Relaxed point defects in YF3 (Pnma)

Each is one defect in a periodic cell, named by the atoms that it adds and removes. Nearby atoms may have rearranged, and its site needn't be the most stable one. Unless it was free, the lattice is the bulk crystal's, which may come from another functional.

One F vacancy (F71Y24, net moment 1 μB), relaxed in r2SCAN:
95
Lattice="6.3779 -6.8623 4.3746 -6.3779 -6.8623 -4.3746 -6.3779 0 -17.4983" pbc="T T T"
F -10.618 -6.431 -20.213
Y -10.401 -8.582 -19.415
F -9.694 -5.157 -17.883
Y -7.214 -8.583 -17.766
Y -7.21 -1.718 -17.775
F -9.424 -8.579 -17.114
F -7.437 -10.73 -16.976
F -7.424 -6.437 -16.967
F -7.429 -3.867 -16.974
F -4.273 -10.735 -15.779
F -4.248 -6.43 -15.83
F -4.242 -3.867 -15.838
F -6.232 -8.611 -15.666
F -6.235 -1.72 -15.7
Y -8.734 -5.147 -15.591
Y -4.026 -8.584 -15.023
F -6.523 -12.004 -14.933
F -6.524 -5.151 -14.925
F -8.516 -7.295 -14.792
F -5.327 -3.001 -13.653
F -5.317 -7.316 -13.638
F -3.335 -5.15 -13.508
Y -7.208 -8.578 -13.403
Y -5.537 -12.014 -12.87
Y -5.545 -5.146 -12.853
F -3.054 -8.586 -12.754
F -7.43 -6.421 -12.601
F -1.054 -6.431 -12.597
F -4.243 -13.285 -11.462
F -4.257 -10.703 -11.518
F -4.246 -6.425 -11.461
F -4.249 -3.865 -11.464
F -6.232 -8.573 -11.327
Y -2.357 -5.145 -11.211
Y -4.031 -8.575 -10.674
Y -4.026 -1.714 -10.662
F -6.524 -5.147 -10.549
F -2.147 -9.862 -10.416
F -2.139 -7.298 -10.418
F -2.142 -3.002 -10.413
F -5.32 -9.864 -9.287
F -5.322 -7.296 -9.274
F 1.053 -7.302 -9.283
F -5.328 -3.001 -9.275
F -3.341 -12.005 -9.148
F -3.325 -5.138 -9.128
Y -0.84 -8.578 -9.024
Y -5.542 -5.147 -8.475
F -3.043 -8.576 -8.363
F -3.06 -1.728 -8.366
F -1.058 -10.724 -8.225
F -7.431 -6.432 -8.223
F -1.061 -6.424 -8.234
F -0.999 -3.853 -8.242
F -4.241 -10.728 -7.092
F -4.238 -6.426 -7.086
F -4.244 -3.868 -7.081
F 0.142 -8.576 -6.95
Y -2.352 -12.01 -6.834
Y -2.345 -5.144 -6.838
Y -4.022 -8.577 -6.292
F -0.147 -5.148 -6.176
F -2.121 -3 -6.054
F -2.135 -9.86 -6.035
F -2.134 -7.291 -6.033
F -2.134 -0.436 -6.037
F -5.322 -7.295 -4.902
F 1.051 -7.297 -4.9
F -3.331 -5.128 -4.748
Y -0.836 -8.58 -4.644
Y -0.836 -1.718 -4.648
Y 0.836 -5.149 -4.105
F -3.045 -8.579 -3.99
F -1.05 -3.866 -3.851
F -1.056 -10.73 -3.847
F -1.055 -6.431 -3.847
F 2.137 -6.43 -2.715
F 0.145 -8.584 -2.567
F 0.149 -1.717 -2.576
Y -2.351 -5.148 -2.46
Y 2.356 -8.582 -1.914
F -0.143 -12.01 -1.801
F -0.143 -5.151 -1.802
F -2.134 -9.863 -1.66
F -2.131 -7.3 -1.66
F -2.128 -3.002 -1.667
F 1.057 -9.864 -0.512
F 1.056 -7.303 -0.52
F 1.057 -2.999 -0.529
F 3.046 -5.152 -0.385
Y 0.834 -12.01 0.276
Y 0.839 -5.15 0.272
F 3.334 -8.601 0.377
Y 4.025 -5.152 1.917
F 4.25 -7.296 2.715
